Relaxed crystal structures

InGaSe (I4/mmm), relaxed in r2SCAN+rVV10:
{"group": "I4/mmm", "cell": {"a": 3.847, "c": 19.792}, "sites": [["In", "4e", 0, 0, 0.0731], ["Ga", "4e", 0, 0, 0.2575], ["Se", "4e", 0, 0, 0.3871]]}

InGaSe (P-3m1), relaxed in r2SCAN+rVV10:
{"group": "P-3m1", "cell": {"a": 3.753, "c": 12.725}, "sites": [["In", "2d", "1/3", "2/3", 0.0747], ["Ga", "2d", "1/3", "2/3", 0.2798], ["Se", "2d", "2/3", "1/3", 0.3714]]}

InGaSe (P3m1), relaxed in r2SCAN+rVV10:
{"group": "P3m1", "cell": {"a": 3.703, "c": 12.954}, "sites": [["Se", "1a", 0, 0, 0.3137], ["Ga", "1b", "1/3", "2/3", 0.4074], ["Ga", "1b", "1/3", "2/3", 0.5954], ["Se", "1a", 0, 0, 0.6891], ["In", "1c", "2/3", "1/3", 0.9101], ["In", "1b", "1/3", "2/3", 0.0832]]}

InGaSe (P-3m1), relaxed in r2SCAN+rVV10:
{"group": "P-3m1", "cell": {"a": 4.248, "c": 10.798}, "sites": [["Ga", "2d", "1/3", "2/3", 0.0137], ["Se", "2d", "1/3", "2/3", 0.2588], ["In", "2c", 0, 0, 0.3678]]}

InGaSe (C2/m), relaxed in r2SCAN+rVV10:
{"group": "C2/m", "cell": {"a": 7.805, "b": 4.527, "c": 8.935, "beta": 91.03}, "sites": [["Ga", "4i", 0.1979, 0, 0.0034], ["Se", "4i", 0.0017, 0, 0.2315], ["In", "4i", 0.6567, 0, 0.3942]]}

InGaSe (P-3m1), relaxed in r2SCAN+rVV10:
{"group": "P-3m1", "cell": {"a": 3.755, "c": 161.158}, "sites": [["In", "2d", "1/3", "2/3", 0.0067], ["In", "2c", 0, 0, 0.0201], ["In", "2d", "2/3", "1/3", 0.0335], ["In", "2d", "1/3", "2/3", 0.0469], ["In", "2c", 0, 0, 0.0604], ["In", "2d", "2/3", "1/3", 0.0738], ["In", "2d", "1/3", "2/3", 0.0872], ["In", "2c", 0, 0, 0.1007], ["In", "2d", "2/3", "1/3", 0.1141], ["In", "2d", "1/3", "2/3", 0.1276], ["In", "2c", 0, 0, 0.141], ["In", "2d", "2/3", "1/3", 0.1545], ["In", "2d", "1/3", "2/3", 0.1673], ["Ga", "2d", "1/3", "2/3", 0.1837], ["Se", "2d", "2/3", "1/3", 0.1909], ["Se", "2d", "1/3", "2/3", 0.211], ["Ga", "2c", 0, 0, 0.2182], ["Ga", "2c", 0, 0, 0.2333], ["Se", "2d", "1/3", "2/3", 0.2405], ["Se", "2c", 0, 0, 0.2609], ["Ga", "2d", "2/3", "1/3", 0.268], ["Ga", "2d", "2/3", "1/3", 0.2831], ["Se", "2c", 0, 0, 0.2903], ["Se", "2d", "2/3", "1/3", 0.3107], ["Ga", "2d", "1/3", "2/3", 0.3179], ["Ga", "2d", "1/3", "2/3", 0.333], ["Se", "2d", "2/3", "1/3", 0.3402], ["Se", "2d", "1/3", "2/3", 0.3606], ["Ga", "2c", 0, 0, 0.3677], ["Ga", "2c", 0, 0, 0.3828], ["Se", "2d", "1/3", "2/3", 0.39], ["Se", "2c", 0, 0, 0.4104], ["Ga", "2d", "2/3", "1/3", 0.4176], ["Ga", "2d", "2/3", "1/3", 0.4327], ["Se", "2c", 0, 0, 0.4399], ["Se", "2d", "2/3", "1/3", 0.4603], ["Ga", "2d", "1/3", "2/3", 0.4675], ["Ga", "2d", "1/3", "2/3", 0.4825], ["Se", "2d", "2/3", "1/3", 0.4897]]}

InGaSe (Cmcm), relaxed in r2SCAN+rVV10:
{"group": "Cmcm", "cell": {"a": 3.656, "b": 20.531, "c": 3.984}, "sites": [["Ga", "4c", 0, 0.0363, 0.25], ["Se", "4c", 0, 0.6157, 0.25], ["In", "4c", 0, 0.7975, 0.25]]}

InGaSe (P3m1), relaxed in r2SCAN+rVV10:
{"group": "P3m1", "cell": {"a": 3.943, "c": 5.246}, "sites": [["Se", "1a", 0, 0, 0], ["Ga", "1b", "1/3", "2/3", 0.283], ["In", "1c", "2/3", "1/3", 0.6413]]}

InGaSe (R-3m), relaxed in r2SCAN+rVV10:
{"group": "R-3m", "cell": {"a": 3.763, "c": 38.089}, "sites": [["In", "6c", 0, 0, 0.3085], ["Ga", "6c", 0, 0, 0.2399], ["Se", "6c", 0, 0, 0.124]]}

TlGaSe (C2/m), no spin, relaxed in r2SCAN+rVV10:
{"group": "C2/m", "cell": {"a": 8.06, "b": 4.578, "c": 9.158, "beta": 90.28}, "sites": [["Ga", "4i", 0.1975, 0, 0.004], ["Se", "4i", -0.0018, 0, 0.2212], ["Tl", "4i", 0.6571, 0, 0.3827]]}

InGaSe (P21/m), relaxed in r2SCAN+rVV10:
{"group": "P2_1/m", "cell": {"a": 6.487, "b": 3.739, "c": 50.085, "beta": 92.64}, "sites": [["In", "2e", 0.0254, 0.25, 0.396], ["In", "2e", 0.0504, 0.25, 0.5257], ["In", "2e", 0.0585, 0.25, 0.6514], ["In", "2e", 0.3367, 0.25, 0.3501], ["In", "2e", 0.3707, 0.25, 0.4814], ["In", "2e", 0.4098, 0.25, 0.6142], ["In", "2e", 0.6962, 0.25, 0.4372], ["In", "2e", 0.7144, 0.25, 0.5681], ["Ga", "2e", 0.1423, 0.25, 0.7034], ["Ga", "2e", 0.2412, 0.25, 0.9758], ["Ga", "2e", 0.2588, 0.25, 0.0242], ["Ga", "2e", 0.351, 0.25, 0.2972], ["Ga", "2e", 0.5173, 0.25, 0.8147], ["Ga", "2e", 0.5347, 0.25, 0.8633], ["Ga", "2e", 0.9653, 0.25, 0.1368], ["Ga", "2e", 0.9827, 0.25, 0.1854], ["Se", "2e", 0.1761, 0.25, 0.7914], ["Se", "2e", 0.2097, 0.25, 0.8865], ["Se", "2e", 0.29, 0.25, 0.1135], ["Se", "2e", 0.3244, 0.25, 0.2086], ["Se", "2e", 0.5661, 0.25, 0.9525], ["Se", "2e", 0.6786, 0.25, 0.2742], ["Se", "2e", 0.8189, 0.25, 0.7272], ["Se", "2e", 0.9339, 0.25, 0.0475]]}
